Relaxed point defects in GaTaO4 (Pnc2)

Each is one defect in a periodic cell, named by the atoms that it adds and removes. Nearby atoms may have rearranged, and its site needn't be the most stable one. Unless it was free, the lattice is the bulk crystal's, which may come from another functional.

Ag in place of one Ga atom (AgGa15O64Ta16, charge -2), loosely relaxed in r2SCAN:
96
Lattice="0 9.2737 -5.5755 0 9.2737 5.5755 9.8709 0 -5.5755" pbc="T T T"
O 8.935 8.102 -9.445
Ta 7.469 9.247 -9.187
Ga 9.854 11.626 -8.32
O 8.245 5.871 -8.031
O 6.548 7.998 -8.017
O 8.252 10.521 -7.982
O 9.035 3.399 -6.813
O 5.803 5.898 -6.823
O 4.059 8.036 -6.791
O 9.002 8.005 -6.799
O 8.998 12.631 -6.785
O 5.814 10.509 -6.734
Ta 7.407 6.971 -6.39
Ta 7.407 11.526 -6.335
Ga 4.931 13.875 -5.587
Ga 9.853 13.924 -5.589
Ga 4.963 9.257 -5.463
O 6.548 3.589 -5.303
O 8.238 5.659 -5.277
O 6.567 12.871 -5.272
O 8.229 14.988 -5.303
O 6.598 8.198 -5.199
O 3.324 10.323 -5.236
O 8.265 10.279 -5.2
O 8.082 1.181 -5.117
O 1.819 8.102 -5.118
O 4.071 3.556 -4.054
O 9.044 8.132 -4.147
O 9.005 3.569 -4.02
O 5.778 5.663 -4.043
O 4.093 8.262 -3.975
O 5.916 10.295 -3.966
O 4.081 12.806 -4.028
O 8.996 12.87 -4.045
O 5.797 14.987 -4.035
O 0.939 10.446 -3.892
Ta 2.494 4.651 -3.662
Ta 7.367 4.575 -3.649
Ta 2.397 9.305 -3.6
Ta 2.5 13.877 -3.619
Ta 7.384 13.927 -3.617
Ta 7.521 9.147 -3.47
Ga 4.861 6.939 -2.869
Ga 9.842 6.881 -2.853
Ga 4.958 2.299 -2.798
Ga 0.025 6.9 -2.751
Ga 4.982 11.518 -2.794
Ga 4.935 16.25 -2.772
O 3.356 1.284 -2.481
O 6.579 3.314 -2.472
O 1.663 3.445 -2.505
O 8.215 5.804 -2.498
O 3.283 5.927 -2.488
O 6.395 7.933 -2.513
O 8.286 10.602 -2.487
O 6.549 12.656 -2.498
O 3.314 15.174 -2.501
O 1.622 8.005 -2.423
O 3.34 10.547 -2.443
O 1.631 12.673 -2.443
O 8.611 8.08 -1.743
O 4.104 3.395 -1.274
O 5.744 5.857 -1.261
O 4.084 12.646 -1.254
O 0.873 5.896 -1.215
O 4.051 8.023 -1.171
O 0.894 10.529 -1.211
O 5.838 10.501 -1.219
O 0.789 15.223 -1.234
Ta 7.306 6.915 -0.896
Ta 2.502 2.32 -0.826
Ta 2.484 6.975 -0.793
Ta 2.498 11.582 -0.821
Ta 7.443 11.583 -0.841
Ta 2.46 16.248 -0.837
Ag 9.829 9.107 -0.277
Ga 0.012 4.629 -0.002
Ga 0.013 9.27 -0.027
Ga 4.944 13.906 -0.049
Ga 4.954 9.281 0.055
O 1.645 3.598 0.31
O 3.321 5.66 0.305
O 1.63 8.235 0.339
O 6.576 8.211 0.31
O 3.309 10.316 0.339
O 1.624 12.88 0.28
O 3.324 14.941 0.259
O 0.888 5.675 1.54
O 0.881 10.358 1.52
O 0.868 14.967 1.54
O 4.019 8.192 1.577
O 5.753 10.266 1.624
Ta 2.448 9.297 2.003
Ga 0.038 11.658 2.75
O 1.576 8 3.103
O 1.011 10.658 4.15

Ag in place of one Ga atom (AgGa15O64Ta16, atomic moments summing to 1.9 μB), loosely relaxed in r2SCAN:
96
Lattice="0 9.2737 -5.5755 0 9.2737 5.5755 9.8709 0 -5.5755" pbc="T T T"
Ag 9.87 9.277 -11.131
O 8.925 8.155 -9.544
Ta 7.361 9.294 -9.159
Ga 9.856 11.624 -8.341
O 8.239 5.903 -8.047
O 6.539 7.993 -8.045
O 8.25 10.547 -8.042
O 9.01 3.378 -6.821
O 4.06 8.025 -6.833
O 8.986 8.017 -6.82
O 5.816 10.521 -6.824
O 8.988 12.66 -6.811
Ta 7.392 6.952 -6.392
Ta 7.394 11.588 -6.385
Ga 4.939 9.271 -5.593
Ga 9.867 9.276 -5.597
Ga 9.861 13.92 -5.588
O 6.55 3.596 -5.288
O 3.313 5.683 -5.286
O 8.247 5.672 -5.276
O 6.559 8.233 -5.266
O 3.321 10.319 -5.265
O 8.247 10.317 -5.263
O 6.55 12.875 -5.274
O 8.234 14.956 -5.276
O 8.116 1.099 -5.21
O 1.749 8.178 -5.209
O 5.806 5.701 -4.05
O 8.988 8.201 -4.057
O 4.059 3.581 -4.047
O 9 3.571 -4.033
O 4.1 8.226 -4.013
O 5.828 10.348 -4.039
O 0.941 10.403 -3.971
O 4.056 12.837 -4.048
O 8.988 12.857 -4.038
O 5.803 14.99 -4.049
Ta 7.394 4.625 -3.627
Ta 2.469 4.656 -3.625
Ta 2.504 9.259 -3.584
Ta 7.408 9.267 -3.597
Ta 2.467 13.901 -3.621
Ta 7.395 13.928 -3.622
Ga 4.933 2.336 -2.813
Ga 0.006 6.93 -2.763
Ga 4.933 6.943 -2.811
Ga 9.851 6.934 -2.824
Ga 4.935 11.59 -2.81
Ga 4.925 16.239 -2.812
O 3.337 1.292 -2.489
O 1.639 3.396 -2.489
O 6.562 3.351 -2.489
O 3.302 5.93 -2.488
O 8.224 5.885 -2.491
O 1.615 8.007 -2.466
O 6.534 7.991 -2.489
O 3.325 10.557 -2.467
O 8.262 10.552 -2.48
O 1.624 12.648 -2.472
O 6.548 12.646 -2.501
O 3.316 15.179 -2.499
O 8.914 7.968 -1.355
O 4.081 3.402 -1.263
O 5.783 5.877 -1.265
O 5.802 10.525 -1.255
O 4.058 12.664 -1.254
O 5.805 15.161 -1.255
O 0.877 5.894 -1.237
O 4.049 8.031 -1.245
O 0.876 10.536 -1.243
O 0.856 15.167 -1.247
Ta 7.389 11.611 -0.859
Ta 2.471 16.211 -0.859
Ta 2.506 2.337 -0.824
Ta 7.358 6.947 -0.824
Ta 2.47 6.969 -0.807
Ta 2.469 11.599 -0.814
Ga 0.001 4.634 -0.015
Ga 4.931 4.641 -0.016
Ga 4.92 9.281 -0.01
Ga 4.932 13.912 -0.025
O 1.624 3.595 0.299
O 3.31 5.678 0.302
O 1.615 8.238 0.315
O 6.541 8.233 0.312
O 3.302 10.323 0.315
O 1.616 12.881 0.301
O 0.873 5.698 1.536
O 4.031 8.21 1.538
O 0.873 10.356 1.518
O 0.863 14.983 1.544
O 5.767 10.329 1.56
Ta 2.449 9.295 1.985
Ga 0.01 11.622 2.754
O 1.601 7.996 3.094
O 0.961 10.573 4.209

Ag in place of one Ga atom (AgGa15O64Ta16, charge +2), loosely relaxed in r2SCAN:
96
Lattice="0 9.2737 -5.5755 0 9.2737 5.5755 9.8709 0 -5.5755" pbc="T T T"
Ag 9.866 9.278 -11.052
O 8.972 8.203 -9.597
Ta 7.313 9.321 -9.142
Ga 9.841 11.641 -8.324
O 8.243 5.924 -8.06
O 6.546 7.994 -8.058
O 8.25 10.557 -8.06
O 5.819 10.523 -6.869
O 9.001 3.368 -6.82
O 4.06 8.023 -6.837
O 8.989 8.017 -6.847
O 8.975 12.681 -6.817
Ta 7.394 6.943 -6.384
Ta 7.394 11.602 -6.384
Ga 4.947 9.286 -5.633
Ga 9.867 9.275 -5.608
Ga 4.931 13.913 -5.562
Ga 9.861 13.927 -5.586
O 6.565 3.603 -5.266
O 3.298 5.676 -5.266
O 8.257 5.678 -5.266
O 1.671 8.237 -5.255
O 6.552 8.236 -5.279
O 3.311 10.308 -5.259
O 8.246 10.319 -5.276
O 6.549 12.873 -5.261
O 8.237 14.974 -5.27
O 4.062 8.172 -4.056
O 5.8 10.339 -4.056
O 4.047 3.579 -4.037
O 9 3.575 -4.029
O 5.817 5.703 -4.038
O 8.986 8.208 -4.043
O 0.893 10.356 -4.026
O 4.058 12.839 -4.042
O 8.981 12.861 -4.042
O 5.805 14.988 -4.043
Ta 2.447 4.632 -3.603
Ta 7.416 4.65 -3.603
Ta 2.55 9.233 -3.568
Ta 7.393 9.273 -3.616
Ta 2.466 13.899 -3.616
Ta 7.397 13.929 -3.616
Ga 4.927 2.358 -2.806
Ga 4.936 6.923 -2.806
Ga 4.934 11.594 -2.816
Ga 9.847 11.601 -2.841
Ga 4.928 16.232 -2.817
Ga 0.023 6.912 -2.747
O 3.318 1.282 -2.478
O 1.614 3.33 -2.469
O 6.561 3.377 -2.481
O 3.304 5.903 -2.48
O 8.249 5.951 -2.468
O 1.615 7.997 -2.485
O 6.547 7.999 -2.478
O 3.317 10.557 -2.482
O 8.244 10.553 -2.489
O 1.622 12.628 -2.486
O 6.554 12.644 -2.48
O 3.31 15.181 -2.479
O 4.045 8.028 -1.291
O 8.978 8.05 -1.261
O 0.874 10.534 -1.271
O 5.802 10.528 -1.261
O 4.073 3.397 -1.238
O 0.889 5.872 -1.242
O 5.79 5.882 -1.239
O 4.052 12.663 -1.249
O 0.864 15.18 -1.246
O 5.811 15.161 -1.25
Ta 7.373 11.634 -0.866
Ta 2.489 16.192 -0.865
Ta 2.519 2.34 -0.815
Ta 7.343 6.943 -0.814
Ta 2.47 6.952 -0.809
Ta 2.468 11.609 -0.808
Ga 4.915 9.267 -0.055
Ga 0.002 4.627 -0.013
Ga 4.932 13.913 -0.009
O 1.624 3.579 0.305
O 3.312 5.68 0.315
O 1.617 8.234 0.299
O 6.551 8.245 0.317
O 3.31 10.318 0.299
O 8.189 10.317 0.321
O 1.605 12.875 0.31
O 0.882 5.693 1.532
O 4.063 8.215 1.521
O 0.878 10.347 1.534
O 5.801 10.383 1.519
O 0.864 14.981 1.544
Ta 2.469 9.283 1.961
Ga 0.015 6.953 2.733
O 1.619 7.999 3.086
O 0.887 10.499 4.311

Ag in place of one Ga atom (AgGa15O64Ta16, charge -1, atomic moments summing to 1 μB), relaxed in r2SCAN:
96
Lattice="0 9.2737 -5.5755 0 9.2737 5.5755 9.8709 0 -5.5755" pbc="T T T"
O 8.921 8.154 -9.549
Ta 7.384 9.295 -9.165
Ga 9.868 11.604 -8.357
O 8.246 5.899 -8.045
O 6.546 7.989 -8.037
O 8.259 10.537 -8.017
O 9.016 3.392 -6.825
O 4.075 8.021 -6.821
O 8.992 8.017 -6.813
O 5.82 10.521 -6.796
O 8.997 12.65 -6.809
Ta 7.397 6.957 -6.395
Ta 7.403 11.582 -6.377
Ga 4.944 9.263 -5.567
Ga 9.868 13.915 -5.591
O 6.544 3.616 -5.293
O 8.25 5.676 -5.274
O 6.574 8.231 -5.254
O 3.322 10.309 -5.268
O 8.257 10.315 -5.25
O 6.556 12.879 -5.278
O 8.241 14.95 -5.276
O 8.005 1.209 -5.119
O 1.867 8.065 -5.12
O 8.998 8.197 -4.054
O 4.06 12.828 -4.051
O 5.812 14.995 -4.051
O 4.067 3.572 -4.04
O 9.011 3.58 -4.024
O 5.806 5.704 -4.04
O 4.152 8.27 -3.963
O 0.95 10.395 -3.977
O 5.853 10.358 -4.03
O 8.989 12.848 -4.041
Ta 7.389 4.614 -3.634
Ta 2.483 4.662 -3.634
Ta 2.487 9.253 -3.591
Ta 7.421 9.262 -3.584
Ta 2.473 13.896 -3.62
Ta 7.398 13.926 -3.62
Ga 4.933 2.325 -2.801
Ga 0.004 6.943 -2.78
Ga 9.851 6.917 -2.819
Ga 4.939 6.951 -2.8
Ga 4.936 11.581 -2.804
Ga 4.936 16.242 -2.804
O 3.334 1.283 -2.481
O 6.569 3.337 -2.488
O 1.653 3.408 -2.494
O 3.304 5.937 -2.487
O 8.218 5.866 -2.493
O 6.54 7.992 -2.481
O 3.326 10.558 -2.462
O 8.271 10.551 -2.466
O 1.626 12.647 -2.471
O 6.534 12.657 -2.512
O 3.338 15.165 -2.512
O 1.613 8.011 -2.443
O 8.904 7.946 -1.386
O 4.087 3.396 -1.263
O 5.785 5.879 -1.263
O 4.06 12.66 -1.251
O 0.856 15.155 -1.25
O 5.811 15.161 -1.251
O 0.874 5.898 -1.235
O 4.051 8.026 -1.219
O 0.879 10.53 -1.239
O 5.797 10.526 -1.246
Ta 7.394 11.61 -0.853
Ta 2.478 16.212 -0.854
Ta 2.5 2.329 -0.823
Ta 7.371 6.948 -0.822
Ta 2.468 6.967 -0.802
Ta 2.474 11.591 -0.82
Ga 0.003 4.634 -0.017
Ga 4.936 4.637 -0.02
Ga 0 9.274 -0.017
Ga 4.927 9.285 0.009
Ga 4.936 13.911 -0.029
O 1.629 3.599 0.299
O 3.314 5.67 0.298
O 1.613 8.233 0.325
O 6.549 8.24 0.309
O 3.296 10.317 0.321
O 1.62 12.872 0.3
O 3.327 14.932 0.282
O 0.882 5.701 1.535
O 4.017 8.192 1.546
O 0.874 10.353 1.52
O 5.719 10.279 1.613
O 0.86 14.968 1.551
Ta 2.449 9.289 1.991
Ga 0.021 11.632 2.756
O 1.602 7.997 3.108
O 0.97 10.601 4.186
Ag 0.001 9.275 5.517

Ag in place of one Ga atom (AgGa15O64Ta16, charge +1, atomic moments summing to 0.9 μB), loosely relaxed in r2SCAN:
96
Lattice="0 9.2737 -5.5755 0 9.2737 5.5755 9.8709 0 -5.5755" pbc="T T T"
Ag 9.866 9.277 -11.083
O 8.952 8.202 -9.607
Ta 7.311 9.336 -9.155
Ga 9.848 11.619 -8.345
O 8.246 5.923 -8.064
O 6.552 7.99 -8.062
O 8.249 10.554 -8.049
O 8.999 3.38 -6.826
O 4.075 8.018 -6.835
O 8.992 8.02 -6.842
O 5.821 10.525 -6.849
O 8.981 12.674 -6.82
Ta 7.398 6.948 -6.395
Ta 7.4 11.601 -6.384
Ga 4.953 9.278 -5.62
Ga 9.867 9.276 -5.605
Ga 9.863 13.923 -5.591
O 6.555 3.609 -5.269
O 3.308 5.67 -5.269
O 8.254 5.68 -5.27
O 6.564 8.236 -5.277
O 3.321 10.305 -5.266
O 8.25 10.32 -5.271
O 6.551 12.878 -5.269
O 8.241 14.969 -5.273
O 8.092 1.119 -5.199
O 1.768 8.16 -5.2
O 5.816 10.347 -4.054
O 4.049 3.578 -4.035
O 9.004 3.58 -4.027
O 5.815 5.704 -4.035
O 4.116 8.204 -4.016
O 8.991 8.209 -4.042
O 0.908 10.352 -4.039
O 4.055 12.837 -4.049
O 8.981 12.853 -4.044
O 5.809 14.991 -4.05
Ta 2.452 4.638 -3.608
Ta 7.412 4.644 -3.608
Ta 2.552 9.217 -3.582
Ta 7.4 9.272 -3.61
Ta 2.464 13.901 -3.62
Ta 7.399 13.926 -3.619
Ga 4.918 2.356 -2.795
Ga 0.013 6.935 -2.768
Ga 4.946 6.926 -2.795
Ga 4.929 11.592 -2.817
Ga 9.857 11.603 -2.83
Ga 4.934 16.233 -2.817
O 3.313 1.28 -2.476
O 1.622 3.344 -2.476
O 6.559 3.37 -2.483
O 3.306 5.911 -2.483
O 8.242 5.938 -2.474
O 1.615 8 -2.475
O 6.552 8.001 -2.474
O 3.31 10.562 -2.489
O 8.245 10.555 -2.482
O 1.616 12.628 -2.491
O 6.538 12.653 -2.498
O 3.326 15.172 -2.498
O 4.042 8.027 -1.272
O 8.967 8.035 -1.283
O 0.87 10.532 -1.269
O 5.788 10.534 -1.26
O 4.048 12.665 -1.252
O 0.864 15.171 -1.251
O 5.814 15.159 -1.251
O 4.068 3.395 -1.241
O 0.882 5.879 -1.246
O 5.795 5.885 -1.241
Ta 7.373 11.63 -0.862
Ta 2.49 16.196 -0.862
Ta 2.504 2.329 -0.812
Ta 2.464 6.953 -0.809
Ta 7.358 6.952 -0.81
Ta 2.463 11.604 -0.82
Ga 0 4.631 -0.018
Ga 4.931 4.64 0.003
Ga 4.91 9.275 -0.043
Ga 4.932 13.912 -0.013
O 1.621 3.585 0.301
O 3.31 5.676 0.307
O 1.614 8.232 0.304
O 6.541 8.248 0.312
O 3.298 10.317 0.299
O 1.609 12.873 0.305
O 0.882 5.7 1.53
O 4.047 8.207 1.523
O 0.873 10.345 1.531
O 0.859 14.975 1.548
O 5.746 10.35 1.56
Ta 2.462 9.283 1.965
Ga 0.007 6.949 2.746
O 1.619 7.998 3.093
O 0.9 10.519 4.287
